Relaxed structures: P63/mmc La(0001) on I4/mmm WSi2(001)

7 cells of La(0001) on 8 of WSi2(001), with [1-100] along [100]; the film is strained by −1.4% and −2.4% in the plane and +2.5% along its normal. The learned potential PET-MAD placed the film on the substrate, for up to three pairs of terminations. DFT then relaxed up to 6 Å on each side of the interface, with the rest of the substrate held and the rest of the film rigid, and the same atoms of each slab alone.

The interface (La28Si48W24), relaxed in r2SCAN+rVV10:
100
Lattice="-6.4072 0 0 -3.2036 -12.8144 0 0 0 34.56" pbc="T T F"
Si -8.003 -11.215 6.61
Si -4.8 -11.215 6.61
Si -8.003 -8.011 6.61
Si -4.8 -8.011 6.61
Si -4.8 -4.807 6.61
Si -1.596 -4.807 6.61
Si -4.8 -1.604 6.61
Si -1.596 -1.604 6.61
W -6.405 -9.611 7.887
W -3.201 -9.611 7.887
W -6.405 -6.408 7.887
W -3.201 -6.408 7.887
W -6.405 -3.204 7.887
W -3.201 -3.204 7.887
W -6.405 -0.001 7.887
W -3.201 -0.001 7.887
Si -8.005 -11.214 9.137
Si -4.802 -11.214 9.137
Si -8.005 -8.011 9.137
Si -4.802 -8.011 9.137
Si -4.802 -4.807 9.137
Si -1.598 -4.807 9.137
Si -4.802 -1.603 9.137
Si -1.598 -1.603 9.137
Si -6.406 -9.612 10.443
Si -3.202 -9.612 10.443
Si -6.406 -6.408 10.443
Si -3.202 -6.408 10.443
Si -6.406 -3.205 10.443
Si -3.202 -3.205 10.443
Si -6.406 -0.001 10.443
Si -3.202 -0.001 10.443
W -8.009 -11.213 11.732
W -4.805 -11.213 11.732
W -8.009 -8.009 11.732
W -4.805 -8.009 11.732
W -4.805 -4.805 11.732
W -1.602 -4.805 11.732
W -4.805 -1.602 11.732
W -1.602 -1.602 11.732
Si -3.205 -12.806 13.05
Si -3.203 -6.422 13.035
Si -6.407 -3.191 13.032
Si -3.204 -3.199 13.047
Si -6.408 -12.809 13.071
Si -6.408 -9.613 13.073
Si -3.204 -9.616 13.051
Si -6.408 -6.413 13.053
Si -4.807 -4.809 14.325
Si -1.602 -4.804 14.326
Si -7.985 -11.216 14.391
Si -4.836 -11.212 14.39
Si -7.993 -8.011 14.37
Si -4.825 -8.007 14.37
Si -4.795 -1.598 14.357
Si -1.618 -1.599 14.359
W -3.211 -9.597 15.595
W -3.203 -6.366 15.56
W -6.406 -3.239 15.556
W -3.205 -3.186 15.63
W -0.01 -0.024 15.591
W -6.405 -9.604 15.73
W -6.407 -6.411 15.659
W -3.201 -0.009 15.721
Si -8.142 -7.939 16.943
Si -4.676 -7.916 16.948
Si -4.791 -4.775 16.87
Si -1.612 -4.777 16.876
Si -4.933 -1.667 16.936
Si -1.484 -1.711 16.945
Si -8.13 -11.23 16.956
Si -4.703 -11.224 16.963
La -3.213 -5.901 19.033
La -3.255 -9.496 19.052
La -6.397 -3.805 19.084
La -0.069 -0.177 19.064
La -6.418 -7.595 19.35
La -3.225 -2.192 19.305
La -6.436 -11.288 19.435
La -7.696 -9.461 22.318
La -7.662 -5.79 22.317
La -4.426 -4.083 22.347
La -4.503 -0.4 22.323
La -4.342 -11.32 22.367
La -4.396 -7.691 22.38
La -1.21 -2.132 22.381
La -6.461 -11.328 25.318
La -3.257 -9.497 25.318
La -6.461 -7.667 25.318
La -3.257 -5.836 25.318
La -6.461 -4.005 25.318
La -3.257 -2.175 25.318
La -6.461 -0.344 25.318
La -8.617 -11.324 28.155
La -5.414 -9.493 28.155
La -2.21 -7.663 28.155
La -5.414 -5.832 28.155
La -2.21 -4.001 28.155
La -5.414 -2.171 28.155
La -2.21 -0.34 28.155

The strained slab of P63/mmc La(0001) alone (La28), relaxed in r2SCAN+rVV10:
28
Lattice="-6.4072 0 0 -3.2036 -12.8144 0 0 0 22.4" pbc="T T F"
La -9.217 -11.515 6.849
La -6.037 -9.679 6.825
La -2.809 -7.848 6.83
La -2.814 -4.173 6.833
La -5.998 -2.354 6.834
La -2.809 -0.541 6.843
La -6.025 -6.028 6.858
La -7.094 -11.525 9.702
La -3.895 -9.686 9.66
La -7.104 -7.864 9.683
La -3.887 -6.035 9.701
La -7.104 -4.188 9.674
La -3.902 -2.373 9.691
La -0.7 -0.54 9.685
La -9.166 -11.514 12.773
La -5.962 -9.684 12.773
La -2.758 -7.853 12.773
La -5.962 -6.023 12.773
La -2.758 -4.192 12.773
La -5.962 -2.361 12.773
La -2.758 -0.531 12.773
La -4.915 -11.51 15.611
La -8.118 -9.68 15.611
La -4.915 -7.849 15.611
La -1.711 -6.019 15.611
La -4.915 -4.188 15.611
La -1.711 -2.357 15.611
La -4.915 -0.527 15.611
